Relaxed crystal structures

Sr2FeO3Cl (P4/nmm), relaxed in r2SCAN+U+rVV10:
{"group": "P4/nmm", "origin": 2, "cell": {"a": 3.918, "c": 14.241}, "sites": [["Fe", "2c", 0.25, 0.25, 0.2078], ["O", "2c", 0.25, 0.25, 0.0747], ["Cl", "2c", 0.25, 0.25, 0.4254], ["Sr", "2c", 0.75, 0.75, 0.0963], ["Sr", "2c", 0.75, 0.75, 0.3451], ["O", "4f", 0.75, 0.25, 0.2312]]}

Cs3FeCl2F4 (P4/mmm), relaxed in r2SCAN+U+rVV10:
{"group": "P4/mmm", "cell": {"a": 3.984, "c": 14.56}, "sites": [["Fe", "1a", 0, 0, 0], ["F", "2f", 0, 0.5, 0], ["F", "2g", 0, 0, 0.1285], ["Cs", "2h", 0.5, 0.5, 0.2124], ["Cl", "2g", 0, 0, 0.3575], ["Cs", "1d", 0.5, 0.5, 0.5]]}

Cs6Fe2Cl5F7 (P4/mmm), relaxed in r2SCAN+U+rVV10:
{"group": "P4/mmm", "cell": {"a": 3.957, "c": 30.939}, "sites": [["F", "1a", 0, 0, 0], ["Fe", "2g", 0, 0, 0.062], ["F", "4i", 0, 0.5, 0.0625], ["F", "2g", 0, 0, 0.1222], ["Cs", "2h", 0.5, 0.5, 0.1619], ["Cl", "2g", 0, 0, 0.2305], ["Cs", "2h", 0.5, 0.5, 0.2979], ["Cl", "2g", 0, 0, 0.3652], ["Cs", "2h", 0.5, 0.5, 0.4326], ["Cl", "1b", 0, 0, 0.5]]}

Cs6Fe2Cl7F5 (P4/mmm), relaxed in r2SCAN+U+rVV10:
{"group": "P4/mmm", "cell": {"a": 3.959, "c": 33.228}, "sites": [["F", "1a", 0, 0, 0], ["Fe", "2g", 0, 0, 0.0578], ["F", "4i", 0, 0.5, 0.0571], ["Cl", "2g", 0, 0, 0.1284], ["Cs", "2h", 0.5, 0.5, 0.1866], ["Cl", "2g", 0, 0, 0.2492], ["Cs", "2h", 0.5, 0.5, 0.3119], ["Cl", "2g", 0, 0, 0.3746], ["Cs", "2h", 0.5, 0.5, 0.4373], ["Cl", "1b", 0, 0, 0.5]]}

Sr3Fe2O5Cl2 (I4/mmm), relaxed in r2SCAN+U+rVV10:
{"group": "I4/mmm", "cell": {"a": 3.942, "c": 23.655}, "sites": [["O", "2a", 0, 0, 0], ["Sr", "2b", 0, 0, 0.5], ["Fe", "4e", 0, 0, 0.0792], ["O", "8g", 0, 0.5, 0.0901], ["Sr", "4e", 0, 0, 0.343], ["Cl", "4e", 0, 0, 0.2051]]}

Cs3FeCl4F2 (P4/mmm), relaxed in r2SCAN+U+rVV10:
{"group": "P4/mmm", "cell": {"a": 3.981, "c": 33.64}, "sites": [["Cs", "1c", 0.5, 0.5, 0], ["Cl", "2g", 0, 0, 0.0569], ["Fe", "2g", 0, 0, 0.1266], ["F", "4i", 0, 0.5, 0.1267], ["Cl", "2g", 0, 0, 0.1964], ["Cs", "2h", 0.5, 0.5, 0.2534], ["Cl", "2g", 0, 0, 0.3149], ["Cs", "2h", 0.5, 0.5, 0.3766], ["Cl", "2g", 0, 0, 0.4383], ["Cs", "1d", 0.5, 0.5, 0.5]]}

Cs3FeCl4F2 (P4/mmm), relaxed in r2SCAN+U+rVV10:
{"group": "P4/mmm", "cell": {"a": 3.988, "c": 16.805}, "sites": [["Fe", "1a", 0, 0, 0], ["F", "2f", 0, 0.5, 0], ["Cl", "2g", 0, 0, 0.1398], ["Cs", "2h", 0.5, 0.5, 0.2536], ["Cl", "2g", 0, 0, 0.3767], ["Cs", "1d", 0.5, 0.5, 0.5]]}
